Relaxed structures from a DFT study of the intrinsic stacking fault on (111) in a random zinc-blende ZnSe0.5Te0.5 alloy

They can include metastable forms and reference structures, such as a clean host or a free molecule. Learned potentials proposed many of the starting structures, and made any amorphous part.

The alloy (36 Se, 36 Te and 72 Zn atoms), relaxed in r2SCAN:
144
Lattice="12.4998 -7.2168 0 0 14.4335 0 -2.0833 1.2028 20.4374" pbc="T T T"
Zn 6.426 6.089 0.35
Zn 8.337 -4.785 0.449
Zn 4.064 2.462 0.362
Zn 2.099 5.881 0.397
Zn 10.409 6.164 0.448
Zn 0.015 9.601 0.428
Zn 4.314 9.735 0.398
Zn 1.943 13.308 0.42
Zn 6.342 -1.282 0.488
Zn 10.288 -1.294 0.49
Zn -0.038 2.415 0.474
Zn 8.308 2.239 0.55
Se 8.378 -4.759 2.947
Se 10.426 6.097 2.944
Te 2.019 -1.162 3.033
Se 6.363 -1.24 2.981
Se 10.332 -1.239 2.988
Se 8.356 2.314 3.023
Se -0.067 2.408 2.991
Te 4.151 2.393 2.987
Te 2.018 5.952 3.019
Te 6.376 6.02 2.961
Te -0.065 9.604 3.046
Te 4.244 9.686 3.032
Zn 10.406 -3.594 3.74
Zn 10.286 3.732 3.748
Zn 4.314 -0.101 3.754
Zn 6.368 3.538 3.804
Zn 4.196 7.18 3.824
Zn 8.478 7.345 3.783
Zn 6.421 -3.549 3.899
Zn 8.344 -0.042 3.873
Zn -0.126 0.094 3.912
Zn -0.169 7.119 3.908
Zn 1.957 3.509 3.959
Zn 2.06 10.83 3.967
Se 6.291 -3.55 6.38
Te 10.422 -3.57 6.391
Se 8.348 -0.073 6.364
Se -0.007 0.035 6.403
Te 4.17 -0.045 6.365
Se 2.007 3.614 6.435
Te 6.253 3.569 6.428
Te 10.438 3.621 6.377
Se -0.046 7.175 6.385
Te 4.128 7.212 6.425
Te 8.405 7.257 6.41
Se 2.065 10.844 6.422
Zn 10.392 1.089 7.146
Zn 1.932 8.482 7.114
Zn 6.365 1.091 7.244
Zn 2.003 1.258 7.166
Zn 6.268 8.558 7.189
Zn 4.175 11.895 7.173
Zn 0.094 12.119 7.235
Zn 8.265 -2.37 7.328
Zn 4.054 4.708 7.312
Zn 0.047 4.869 7.314
Zn 10.538 -6.002 7.366
Zn 8.337 4.813 7.393
Te 2.045 8.391 9.733
Se -0.039 12.106 9.717
Se 10.424 -5.964 9.832
Se 8.372 -2.42 9.825
Te 10.399 1.197 9.776
Te 2.025 1.251 9.8
Se 4.145 4.744 9.791
Se -0.029 4.781 9.801
Se 8.358 4.838 9.847
Te 6.32 8.4 9.806
Te 4.185 12.006 9.801
Te 6.285 1.183 9.868
Zn 2.068 5.886 10.545
Zn 10.419 6.086 10.524
Zn 10.434 -1.286 10.648
Zn 6.22 5.885 10.565
Zn -0.007 9.78 10.566
Zn 1.981 13.198 10.624
Zn 8.428 -4.747 10.69
Zn -0.107 2.459 10.696
Zn 4.163 2.453 10.748
Zn 8.347 2.528 10.73
Zn 4.168 9.565 10.697
Zn 6.367 -1.289 10.771
Se 10.351 -1.258 13.127
Te 10.408 6.076 13.142
Se 8.364 -4.701 13.184
Se 6.307 -1.218 13.241
Se -0.052 2.446 13.18
Se 4.199 2.355 13.234
Se 8.276 2.352 13.2
Te 2.078 5.942 13.158
Te 6.251 5.94 13.203
Te -0.034 9.64 13.184
Te 2.1 -1.133 13.256
Te 4.223 9.648 13.313
Zn 8.347 -0.026 13.933
Zn -0.135 7.113 13.927
Zn 10.423 -3.585 13.989
Zn 2.076 3.454 13.959
Zn 10.255 3.579 13.979
Zn 8.311 7.394 13.974
Zn 4.316 0.024 14.084
Zn -0.024 0.154 14.12
Zn 6.248 3.463 14.11
Zn 6.385 -3.525 14.153
Zn 4.17 7.185 14.186
Zn 2.077 10.86 14.206
Te 10.382 -3.63 16.63
Se 0.026 0.019 16.594
Se 4.204 -0.034 16.593
Te 8.242 -0.03 16.581
Se 6.209 3.536 16.59
Te 2.118 3.552 16.573
Te 10.395 3.644 16.574
Te 0.045 7.213 16.551
Se 4.222 7.253 16.643
Te 8.301 7.254 16.607
Se 6.222 -3.579 16.655
Se 2.169 10.889 16.653
Zn 4.268 4.863 17.349
Zn 0.103 12.091 17.327
Zn 2.132 1.054 17.38
Zn 10.393 1.182 17.429
Zn 8.179 4.758 17.424
Zn 2.196 8.501 17.355
Zn 4.216 -2.363 17.464
Zn 6.127 1.232 17.544
Zn 6.188 8.528 17.506
Zn 8.219 -2.466 17.607
Zn 0.011 4.791 17.559
Zn 10.51 8.347 17.559
Se 10.374 -5.937 20.042
Se 4.272 -2.382 19.985
Te 10.356 1.114 20.034
Te 2.103 1.157 20.007
Se -0.08 4.757 20.03
Te 4.203 4.801 19.977
Te 2.131 8.441 19.979
Se 6.31 8.537 20.001
Te 0.028 12.066 19.954
Se 8.306 -2.438 20.097
Se 6.228 1.138 20.052
Te 8.268 4.842 20.058

The alloy (36 Se, 36 Te and 72 Zn atoms), relaxed in r2SCAN:
144
Lattice="12.4998 -7.2168 0 0 14.4335 0 0 -2.4056 20.4392" pbc="T T T"
Zn 6.317 -1.277 0.347
Zn 8.354 -4.804 0.449
Zn 8.316 2.229 0.366
Zn 4.057 2.453 0.364
Zn 2.119 5.889 0.412
Zn 6.422 6.099 0.414
Zn 4.3 9.716 0.379
Zn 12.46 -4.792 0.46
Zn 10.293 -1.313 0.477
Zn 10.404 6.161 0.459
Zn 0.015 9.631 0.54
Zn 1.975 -1.128 0.58
Se 8.431 -4.831 2.954
Se 12.432 -4.818 2.967
Se 10.414 -1.28 2.975
Te 6.257 -1.236 2.974
Te 4.072 2.366 2.996
Te 8.424 2.368 2.971
Te 2.028 5.982 3.034
Te 6.337 6.06 3.042
Se 10.462 6.091 2.957
Se 0.013 9.679 3.008
Te 4.148 9.663 3.005
Se 2 -1.193 3.061
Zn 12.362 0.087 3.748
Zn 10.536 3.732 3.749
Zn 12.477 -7.166 3.762
Zn 6.409 -3.709 3.794
Zn 10.42 -3.632 3.83
Zn 8.448 -0.094 3.844
Zn 6.258 3.554 3.829
Zn 4.057 -0.087 3.926
Zn 1.912 3.52 3.943
Zn 4.154 7.222 3.948
Zn 8.5 7.296 3.892
Zn 1.986 10.9 3.91
Se 10.43 -3.682 6.337
Te 6.257 -3.652 6.391
Te 0 0.049 6.405
Se 4.1 0.011 6.415
Se 2.035 3.567 6.407
Te 6.207 3.6 6.428
Te 10.477 3.649 6.388
Te 0.021 7.214 6.377
Se 4.147 7.235 6.408
Se 8.371 7.283 6.376
Se 2.087 10.853 6.402
Te 8.336 -0.049 6.455
Zn 4.017 4.878 7.116
Zn 12.463 -2.529 7.155
Zn 4.086 -2.34 7.165
Zn 8.349 4.954 7.182
Zn 6.253 8.283 7.176
Zn 2.177 8.503 7.231
Zn 10.341 -5.969 7.329
Zn 8.459 -2.527 7.257
Zn 6.136 1.099 7.321
Zn 2.14 1.256 7.314
Zn 0.117 12.034 7.344
Zn 10.426 1.208 7.386
Te 4.128 4.787 9.734
Se 2.04 8.497 9.713
Se 10.451 -6.023 9.826
Te 4.107 -2.352 9.799
Te 12.477 -2.413 9.783
Se 6.226 1.14 9.798
Se 2.056 1.172 9.802
Se 10.441 1.233 9.842
Te 8.4 4.798 9.8
Te 6.266 8.4 9.804
Se 0.005 12.077 9.816
Te 8.371 -2.425 9.879
Zn 4.148 2.283 10.55
Zn 0 9.698 10.519
Zn 8.306 2.283 10.562
Zn 2.074 6.172 10.562
Zn 4.06 9.591 10.62
Zn 1.97 -1.151 10.693
Zn 10.43 -1.074 10.736
Zn 0.019 2.319 10.65
Zn 6.249 5.961 10.7
Zn 10.512 6.079 10.682
Zn 8.448 -4.897 10.78
Zn 6.246 -1.154 10.75
Se 12.44 -4.877 13.129
Te 12.488 2.464 13.139
Se 8.394 -4.826 13.249
Se 6.285 -1.254 13.235
Se 10.362 -1.254 13.205
Se 2.03 -1.168 13.177
Te 4.16 2.334 13.161
Te 8.341 2.336 13.201
Te 2.053 6.026 13.18
Se 10.451 6.124 13.179
Te 6.302 6.044 13.315
Te 4.179 9.69 13.252
Zn 10.443 -3.636 13.929
Zn 1.946 3.503 13.937
Zn 4.159 -0.157 13.952
Zn 0.009 0.014 13.999
Zn 12.347 -0.034 13.978
Zn 10.399 3.791 13.98
Zn 6.394 -3.588 14.081
Zn 8.331 -0.138 14.112
Zn 8.471 7.296 14.149
Zn 2.053 10.973 14.116
Zn 6.257 3.579 14.175
Zn 4.152 7.254 14.215
Te 12.471 -7.251 16.644
Se 6.273 -3.649 16.585
Te 10.35 -3.639 16.574
Te 4.199 -0.053 16.564
Se 8.294 -0.057 16.59
Te 12.494 0.033 16.573
Te 2.121 3.611 16.563
Se 6.308 3.652 16.631
Te 10.396 3.66 16.615
Se 8.307 7.239 16.649
Se 2.094 10.839 16.591
Se 4.235 7.284 16.664
Zn 6.34 1.269 17.342
Zn 4.282 4.89 17.35
Zn 4.191 -2.553 17.359
Zn 10.286 1.158 17.402
Zn 2.177 8.495 17.367
Zn 8.218 -2.386 17.485
Zn 12.48 -2.411 17.472
Zn 8.27 4.913 17.512
Zn 6.297 8.446 17.454
Zn 10.303 -6.077 17.592
Zn 2.097 1.187 17.563
Zn 0.107 11.949 17.61
Se 8.327 -2.5 19.973
Te 4.14 -2.445 19.985
Se 2.003 1.162 20.033
Te 6.26 1.219 19.968
Te 10.391 1.246 20.029
Te 4.225 4.821 19.973
Se 8.388 4.912 20.014
Se 6.356 8.409 19.967
Te 2.099 8.482 20.007
Se 12.488 -9.564 20.105
Se 10.389 -6.055 20.078
Te 12.448 -2.462 20.086

The alloy (36 Se, 36 Te and 72 Zn atoms), relaxed in r2SCAN:
144
Lattice="12.4998 -7.2168 0 0 14.4335 0 2.0833 1.2028 20.4408" pbc="T T T"
Zn 10.405 6.155 0.288
Zn 8.336 9.646 0.34
Zn 12.468 -4.784 0.443
Zn 6.311 -1.29 0.358
Zn 8.301 2.233 0.396
Zn 6.407 6.08 0.387
Zn 4.316 9.717 0.386
Zn 10.309 -1.316 0.472
Zn 4.087 2.456 0.535
Zn 2.113 5.914 0.547
Zn 1.975 13.331 0.529
Zn 12.502 2.391 0.557
Se 12.538 -4.751 2.945
Te 10.502 6.039 2.915
Te 6.216 -1.197 2.989
Se 10.493 -1.245 2.973
Te 8.327 2.348 3.01
Se 4.095 2.408 3.033
Se 12.527 2.353 3.03
Se 2.037 5.982 3.026
Te 6.201 5.971 3.009
Te 4.118 9.624 3.013
Te 8.374 9.667 2.989
Se 2.067 13.308 2.998
Zn 8.469 -0.131 3.807
Zn 12.502 -0.033 3.826
Zn 2.065 3.622 3.768
Zn 10.524 3.56 3.789
Zn 12.605 7.349 3.78
Zn 1.967 10.944 3.772
Zn 10.554 -3.56 3.866
Zn 4.064 0.07 3.885
Zn 6.137 3.515 3.937
Zn 4.03 7.147 3.915
Zn 8.355 7.189 3.852
Zn 6.229 10.823 3.984
Se 12.509 -0.074 6.334
Se 10.448 -3.555 6.36
Te 8.331 -0.052 6.401
Se 4.171 0.025 6.386
Te 2.082 3.645 6.409
Se 6.179 3.621 6.422
Te 10.417 3.577 6.417
Se 4.126 7.182 6.389
Te 8.299 7.218 6.443
Te 12.559 7.256 6.408
Te 2.114 10.83 6.393
Se 6.235 10.842 6.432
Zn 2.051 8.294 7.143
Zn 6.101 8.483 7.126
Zn 8.345 -2.549 7.187
Zn 10.536 1.097 7.233
Zn 6.162 1.267 7.166
Zn 10.436 8.566 7.202
Zn 4.267 12.119 7.243
Zn 12.417 -2.367 7.315
Zn 8.221 4.709 7.315
Zn 4.218 4.87 7.307
Zn 2.208 1.201 7.351
Zn 12.504 4.81 7.389
Te 6.211 8.39 9.741
Se 4.126 12.103 9.722
Te 8.352 -2.43 9.812
Se 12.532 -2.418 9.817
Se 2.089 1.247 9.822
Te 6.187 1.252 9.8
Se 8.308 4.746 9.793
Se 4.135 4.778 9.797
Se 12.522 4.838 9.844
Te 2.059 8.409 9.774
Te 10.485 8.406 9.816
Te 10.451 1.188 9.861
Zn 6.228 5.884 10.546
Zn 2.083 13.301 10.525
Zn 6.146 -1.237 10.625
Zn 2.099 5.927 10.644
Zn 10.387 5.887 10.565
Zn 4.154 9.774 10.563
Zn 12.6 -4.744 10.688
Zn 4.053 2.456 10.694
Zn 8.327 2.453 10.745
Zn 12.512 2.531 10.731
Zn 8.331 9.565 10.71
Zn 10.534 -1.282 10.772
Se 2.023 5.955 13.124
Te 2.077 13.288 13.144
Se 12.545 -4.696 13.184
Se 10.481 -1.207 13.243
Se 4.116 2.438 13.178
Se 8.364 2.358 13.231
Se 12.445 2.359 13.201
Te 6.241 5.941 13.157
Te 10.422 5.946 13.203
Te 4.136 9.628 13.181
Te 6.27 -1.139 13.255
Te 8.387 9.651 13.323
Zn 12.527 -0.019 13.93
Zn 4.03 7.105 13.942
Zn 6.239 3.453 13.954
Zn 2.105 3.635 14.003
Zn 12.485 7.399 13.976
Zn 1.934 10.789 13.977
Zn 10.559 -3.521 14.137
Zn 8.48 0.028 14.081
Zn 4.147 0.145 14.121
Zn 10.41 3.469 14.11
Zn 8.334 7.184 14.178
Zn 6.232 10.857 14.217
Se 10.392 -3.579 16.632
Se 4.199 0.01 16.597
Se 8.356 -0.027 16.586
Te 12.437 -0.017 16.576
Se 10.365 3.543 16.588
Te 2.08 3.596 16.647
Te 6.27 3.562 16.569
Te 4.206 7.203 16.573
Se 8.372 7.249 16.633
Te 12.481 7.259 16.606
Te 2.086 10.848 16.572
Se 6.31 10.883 16.665
Zn 8.37 -2.371 17.42
Zn 6.283 1.077 17.381
Zn 12.367 4.743 17.38
Zn 8.411 4.864 17.35
Zn 6.351 8.493 17.368
Zn 4.259 12.099 17.385
Zn 10.303 1.221 17.506
Zn 2.079 8.406 17.483
Zn 10.339 8.518 17.469
Zn 12.395 -2.463 17.567
Zn 2.203 1.135 17.563
Zn 4.199 4.803 17.641
Se 8.416 -2.4 19.922
Se 12.485 -2.44 20.047
Se 10.411 1.104 19.999
Te 6.24 1.203 20.014
Se 2.084 1.284 20.041
Te 8.328 4.807 19.981
Te 12.468 4.812 20.002
Te 6.285 8.428 19.997
Se 10.439 8.515 19.956
Te 4.176 12.086 20.03
Se 4.131 4.788 20.126
Te 2.053 8.348 20.1

The alloy (36 Se, 36 Te and 72 Zn atoms), relaxed in r2SCAN:
144
Lattice="12.4998 -7.2168 0 0 14.4335 0 0 -2.4056 20.4394" pbc="T T T"
Zn 6.351 1.149 0.341
Zn 6.381 8.509 0.344
Zn 10.408 -6.004 0.432
Zn 4.323 -2.466 0.398
Zn 8.37 -2.425 0.417
Zn 4.032 4.747 0.38
Zn 8.31 5.024 0.371
Zn 2.077 8.436 0.404
Zn 12.45 -2.58 0.501
Zn 10.289 1.142 0.479
Zn 2.01 1.216 0.499
Zn 0.021 12.146 0.507
Se 10.465 -5.99 2.944
Se 8.444 -2.406 2.92
Se 12.428 -2.503 2.999
Te 4.153 -2.359 3.021
Se 2.001 1.208 2.995
Te 6.267 1.16 2.962
Se 10.413 1.15 2.951
Te 4.066 4.794 3.009
Te 8.422 4.871 2.989
Te 2.01 8.445 3.023
Te 6.332 8.462 2.976
Se 0.007 12.07 2.99
Zn 12.375 -0.127 3.745
Zn 12.468 -7.214 3.758
Zn 10.405 -3.667 3.82
Zn 6.399 -3.48 3.791
Zn 8.439 -0.074 3.782
Zn 10.551 3.514 3.75
Zn 6.276 3.621 3.813
Zn 4.038 0.114 3.914
Zn 1.924 3.521 3.895
Zn 4.168 7.267 3.931
Zn 8.5 7.316 3.934
Zn 1.976 10.904 3.95
Se 10.418 -3.696 6.34
Te 12.495 -7.185 6.407
Te 6.247 -3.605 6.393
Te 8.334 -0.05 6.412
Se 4.092 0.067 6.412
Se 2.04 3.571 6.378
Te 6.215 3.618 6.422
Te 10.49 3.588 6.394
Te 0.035 7.164 6.384
Se 4.16 7.248 6.398
Se 8.366 7.278 6.409
Se 2.092 10.859 6.436
Zn 4.018 4.887 7.109
Zn 12.463 -2.564 7.167
Zn 4.081 -2.292 7.168
Zn 8.371 4.935 7.182
Zn 6.254 8.314 7.17
Zn 2.18 8.494 7.233
Zn 10.341 -5.976 7.341
Zn 8.462 -2.515 7.261
Zn 6.147 1.118 7.315
Zn 2.124 1.273 7.317
Zn 10.433 1.157 7.394
Zn 0.108 12.018 7.356
Te 4.126 4.788 9.726
Se 2.04 8.488 9.716
Se 10.452 -6.03 9.837
Te 12.479 -2.431 9.794
Te 4.103 -2.34 9.802
Se 6.232 1.142 9.791
Se 2.049 1.173 9.803
Se 10.444 1.213 9.846
Te 8.409 4.789 9.8
Te 6.262 8.411 9.797
Se 0 12.069 9.826
Te 8.37 -2.42 9.879
Zn 4.148 2.282 10.538
Zn -0.001 9.686 10.522
Zn 8.312 2.275 10.564
Zn 2.073 6.164 10.569
Zn 4.055 9.599 10.615
Zn 1.963 -1.15 10.696
Zn 10.435 -1.087 10.748
Zn 0.016 2.311 10.67
Zn 6.254 5.963 10.678
Zn 10.511 6.074 10.696
Zn 8.447 -4.894 10.775
Zn 6.245 -1.148 10.753
Se 12.437 -4.88 13.146
Te 12.491 2.457 13.143
Se 8.391 -4.821 13.244
Se 10.362 -1.258 13.215
Se 2.027 -1.165 13.18
Se 6.282 -1.246 13.238
Te 4.159 2.337 13.15
Te 8.342 2.335 13.202
Te 2.053 6.021 13.189
Se 10.452 6.121 13.191
Te 4.18 9.697 13.248
Te 6.306 6.047 13.296
Zn 10.436 -3.638 13.939
Zn 1.948 3.496 13.945
Zn 4.154 -0.149 13.954
Zn 0.009 0.012 14.013
Zn 12.347 -0.039 13.989
Zn 10.403 3.784 13.984
Zn 6.395 -3.581 14.079
Zn 8.331 -0.138 14.116
Zn 8.468 7.301 14.144
Zn 2.053 10.976 14.117
Zn 6.254 3.584 14.164
Zn 4.16 7.256 14.201
Se 6.28 -3.636 16.585
Te 10.338 -3.647 16.583
Se 8.29 -0.058 16.595
Te 4.192 -0.043 16.568
Te 12.494 0.012 16.584
Te 2.124 3.586 16.573
Te 10.398 3.642 16.617
Se 6.299 3.657 16.619
Se 8.302 7.245 16.641
Se 2.1 10.838 16.591
Te 12.474 -7.262 16.657
Se 4.248 7.283 16.651
Zn 4.2 -2.541 17.348
Zn 6.337 1.277 17.333
Zn 4.272 4.895 17.341
Zn 2.187 8.483 17.336
Zn 10.285 1.141 17.409
Zn 6.297 8.467 17.449
Zn 8.219 -2.375 17.506
Zn 12.481 -2.444 17.466
Zn 8.269 4.914 17.474
Zn 10.305 -6.09 17.587
Zn 2.09 1.17 17.604
Zn 0.104 11.935 17.608
Se 6.354 -5.985 19.958
Se 8.332 -2.479 19.994
Te 4.155 -2.414 19.965
Te 6.258 1.235 19.95
Te 10.392 1.225 20.033
Te 4.222 4.829 19.957
Se 8.379 4.926 19.958
Te 2.11 8.48 19.961
Se 10.384 -6.066 20.066
Te 12.447 -2.503 20.071
Se 2.004 1.138 20.076
Se 12.481 4.854 20.095

The alloy (36 Se, 36 Te and 72 Zn atoms), relaxed in r2SCAN:
144
Lattice="12.4998 -7.2168 0 0 14.4335 0 2.0833 1.2028 20.4406" pbc="T T T"
Zn 8.357 -2.43 0.438
Zn 6.347 1.167 0.381
Zn 4.052 4.741 0.377
Zn 8.293 5.007 0.353
Zn 2.066 8.41 0.421
Zn 10.415 8.437 0.417
Zn 6.365 8.525 0.354
Zn 4.342 11.967 0.388
Zn 12.444 -2.566 0.485
Zn 10.298 1.135 0.507
Zn 2.014 1.21 0.477
Zn 12.508 4.93 0.467
Se 8.409 -2.425 2.945
Se 12.476 4.854 2.941
Se 10.492 8.462 2.922
Se 12.422 -2.48 2.981
Se 10.435 1.137 2.983
Se 2.015 1.201 2.969
Te 6.261 1.209 3.011
Te 4.096 4.783 3.008
Te 8.385 4.831 2.969
Te 2.002 8.404 3.042
Te 6.309 8.488 2.989
Te 4.186 12.075 3.008
Zn 10.529 3.521 3.738
Zn 12.491 7.212 3.733
Zn 10.413 -3.639 3.81
Zn 8.43 -0.079 3.755
Zn 1.919 3.531 3.807
Zn 8.51 7.299 3.797
Zn 1.969 10.913 3.806
Zn 12.38 -0.148 3.862
Zn 4.04 0.102 3.917
Zn 6.377 10.947 3.921
Zn 6.263 3.655 3.98
Zn 4.175 7.235 3.953
Se 10.411 -3.577 6.327
Se 12.489 -0.11 6.368
Se 4.163 0.044 6.415
Te 8.319 -0.041 6.367
Te 2.063 3.634 6.441
Te 10.431 3.551 6.384
Se 4.164 7.205 6.422
Te 8.321 7.233 6.406
Te 12.54 7.222 6.379
Te 2.125 10.819 6.426
Se 6.257 10.874 6.389
Se 6.209 3.656 6.456
Zn 2.048 8.275 7.147
Zn 6.143 8.521 7.122
Zn 8.347 -2.534 7.188
Zn 10.523 1.083 7.241
Zn 6.168 1.286 7.168
Zn 10.44 8.56 7.205
Zn 4.282 12.128 7.242
Zn 12.38 -2.4 7.325
Zn 8.265 4.73 7.315
Zn 4.22 4.88 7.307
Zn 2.177 1.184 7.357
Zn 12.499 4.792 7.394
Te 6.226 8.403 9.734
Se 4.136 12.102 9.724
Te 8.354 -2.418 9.808
Se 12.522 -2.429 9.828
Se 2.081 1.236 9.827
Te 6.191 1.261 9.802
Se 4.133 4.78 9.797
Se 8.324 4.757 9.791
Se 12.523 4.831 9.847
Te 2.063 8.399 9.781
Te 10.493 8.405 9.816
Te 10.447 1.189 9.865
Zn 6.233 5.891 10.532
Zn 2.086 13.291 10.527
Zn 6.149 -1.228 10.628
Zn 10.396 5.89 10.574
Zn 4.16 9.771 10.563
Zn 12.598 -4.75 10.704
Zn 4.048 2.454 10.688
Zn 8.33 2.463 10.748
Zn 12.514 2.522 10.732
Zn 2.092 5.918 10.651
Zn 8.343 9.575 10.703
Zn 10.533 -1.281 10.778
Se 2.017 5.946 13.133
Te 6.242 5.944 13.146
Te 2.073 13.281 13.147
Se 12.537 -4.705 13.196
Se 10.475 -1.213 13.246
Se 12.444 2.349 13.203
Se 4.108 2.438 13.174
Se 8.363 2.361 13.233
Te 10.424 5.942 13.211
Te 4.135 9.627 13.184
Te 6.267 -1.131 13.259
Te 8.389 9.655 13.314
Zn 12.519 -0.028 13.936
Zn 6.233 3.456 13.946
Zn 4.029 7.102 13.938
Zn 2.095 3.624 14.01
Zn 12.485 7.391 13.991
Zn 1.929 10.784 13.984
Zn 10.556 -3.524 14.148
Zn 8.482 0.03 14.083
Zn 4.138 0.148 14.121
Zn 10.415 3.463 14.112
Zn 8.335 7.189 14.17
Zn 6.237 10.861 14.208
Se 10.39 -3.581 16.645
Se 4.19 0.012 16.597
Se 8.37 -0.022 16.589
Te 12.417 -0.032 16.583
Se 10.374 3.543 16.591
Te 6.27 3.567 16.559
Te 4.208 7.198 16.568
Se 8.383 7.266 16.625
Te 12.478 7.252 16.623
Te 2.08 10.845 16.58
Te 2.06 3.573 16.654
Se 6.331 10.892 16.656
Zn 8.419 4.88 17.313
Zn 6.354 8.504 17.346
Zn 8.384 -2.357 17.439
Zn 6.29 1.072 17.351
Zn 12.365 4.745 17.405
Zn 4.273 12.091 17.352
Zn 10.303 1.235 17.532
Zn 2.065 8.388 17.452
Zn 10.351 8.524 17.49
Zn 12.388 -2.474 17.587
Zn 2.19 1.115 17.592
Zn 4.175 4.785 17.608
Se 8.442 -2.377 19.944
Te 8.336 4.832 19.926
Se 10.409 1.132 20.028
Te 6.25 1.196 19.969
Te 12.466 4.821 20.027
Te 6.303 8.434 19.963
Se 10.453 8.535 19.977
Te 4.2 12.074 19.979
Se 12.461 -2.448 20.065
Te 14.523 1.109 20.056
Se 2.066 1.249 20.074
Se 4.091 4.752 20.081

The alloy (36 Se, 36 Te and 72 Zn atoms), relaxed in r2SCAN:
144
Lattice="12.4998 -7.2168 0 0 14.4335 0 -2.0833 1.2028 20.4383" pbc="T T T"
Zn 6.375 1.148 0.348
Zn 4.037 4.728 0.347
Zn 8.311 5.013 0.33
Zn 6.387 8.53 0.339
Zn 10.426 -6.009 0.416
Zn 4.338 -2.492 0.382
Zn 8.354 -2.416 0.439
Zn 2.057 8.428 0.41
Zn 10.286 1.128 0.55
Zn 1.989 1.221 0.503
Zn -0.04 4.652 0.492
Zn 0.016 12.156 0.527
Se 10.504 -5.987 2.922
Te 8.408 4.855 2.941
Te 4.187 -2.402 3
Se 8.405 -2.4 2.953
Se 10.403 1.128 3.035
Se 1.966 1.231 3.002
Te 6.31 1.17 2.968
Se -0.057 4.742 2.988
Te 4.072 4.76 2.971
Te 1.984 8.433 3.029
Te 6.347 8.501 2.97
Se -0.006 12.094 3.014
Zn 10.407 -3.644 3.733
Zn 4.037 0.105 3.744
Zn 10.525 3.529 3.753
Zn 6.275 3.637 3.834
Zn 4.189 7.24 3.81
Zn 8.526 7.305 3.824
Zn 6.4 -3.485 3.94
Zn 8.424 -0.1 3.906
Zn 1.921 3.558 3.912
Zn -0.12 7.076 3.858
Zn 1.978 10.914 3.904
Zn -0.033 14.445 3.863
Te 10.412 -3.586 6.39
Se 6.276 -3.536 6.415
Se 8.359 -0.097 6.396
Se 0.014 0.017 6.377
Te 4.115 0.006 6.362
Se 2.004 3.637 6.409
Te 10.495 3.561 6.389
Se -0.03 7.159 6.355
Te 4.139 7.227 6.421
Te 8.411 7.241 6.442
Se 2.051 10.863 6.378
Te 6.243 3.583 6.451
Zn 1.933 8.496 7.088
Zn 4.147 11.929 7.149
Zn 10.416 1.044 7.175
Zn 6.355 1.088 7.219
Zn 1.971 1.295 7.19
Zn 6.275 8.564 7.208
Zn 4.044 4.726 7.326
Zn 0.042 4.865 7.303
Zn 0.107 12.118 7.258
Zn 10.558 -6.02 7.357
Zn 8.265 -2.386 7.359
Zn 8.373 4.782 7.373
Te 2.041 8.401 9.711
Se -0.038 12.106 9.732
Se 10.428 -5.971 9.827
Se 8.371 -2.428 9.848
Te 10.404 1.181 9.8
Te 2.011 1.266 9.816
Se -0.035 4.78 9.794
Se 4.136 4.755 9.798
Se 8.367 4.824 9.834
Te 6.318 8.402 9.819
Te 4.174 12.022 9.782
Te 6.277 1.184 9.852
Zn 2.054 5.899 10.54
Zn 10.416 6.082 10.529
Zn 6.23 5.88 10.557
Zn -0.004 9.777 10.572
Zn 1.979 13.208 10.63
Zn 8.433 -4.757 10.699
Zn 10.436 -1.298 10.668
Zn -0.121 2.465 10.709
Zn 4.162 2.459 10.746
Zn 8.344 2.519 10.727
Zn 4.159 9.579 10.681
Zn 6.358 -1.285 10.766
Se 10.356 -1.272 13.145
Te 10.409 6.065 13.148
Se 8.371 -4.712 13.193
Se 6.306 -1.213 13.236
Se 8.278 2.346 13.198
Se -0.058 2.443 13.189
Se 4.201 2.361 13.232
Te 2.072 5.945 13.152
Te 6.258 5.939 13.198
Te -0.026 9.628 13.19
Te 2.101 -1.131 13.26
Te 4.219 9.658 13.297
Zn 8.352 -0.032 13.93
Zn 10.422 -3.596 14.017
Zn 2.073 3.457 13.95
Zn 10.261 3.565 13.979
Zn -0.136 7.105 13.952
Zn 8.317 7.385 13.99
Zn 6.388 -3.524 14.137
Zn 4.314 0.031 14.083
Zn -0.027 0.149 14.123
Zn 6.252 3.466 14.111
Zn 4.17 7.193 14.159
Zn 2.074 10.862 14.212
Se 6.222 -3.578 16.634
Se 0.022 0.013 16.598
Se 4.196 -0.017 16.589
Te 8.251 -0.04 16.576
Se 6.212 3.548 16.59
Te 2.105 3.563 16.563
Te 10.41 3.622 16.576
Te 0.037 7.2 16.58
Te 8.309 7.243 16.623
Se 4.213 7.269 16.615
Te 10.381 -3.653 16.658
Se 2.161 10.893 16.66
Zn 4.254 4.884 17.311
Zn 0.097 12.092 17.346
Zn 4.218 -2.354 17.43
Zn 2.116 1.073 17.372
Zn 8.206 4.739 17.421
Zn 2.187 8.505 17.353
Zn 6.142 1.235 17.51
Zn 10.388 1.17 17.463
Zn 6.183 8.526 17.472
Zn 8.216 -2.475 17.6
Zn 0.002 4.777 17.59
Zn 10.52 8.322 17.594
Se 4.283 -2.373 19.932
Te 4.177 4.831 19.922
Se 6.263 1.127 20.001
Te 2.074 1.193 19.994
Te 8.32 4.812 20.048
Te 2.138 8.439 19.971
Se 6.298 8.537 19.955
Te 0.019 12.085 19.972
Se 10.401 -5.979 20.078
Se 8.296 -2.449 20.082
Te 10.347 1.113 20.068
Se -0.084 4.742 20.06
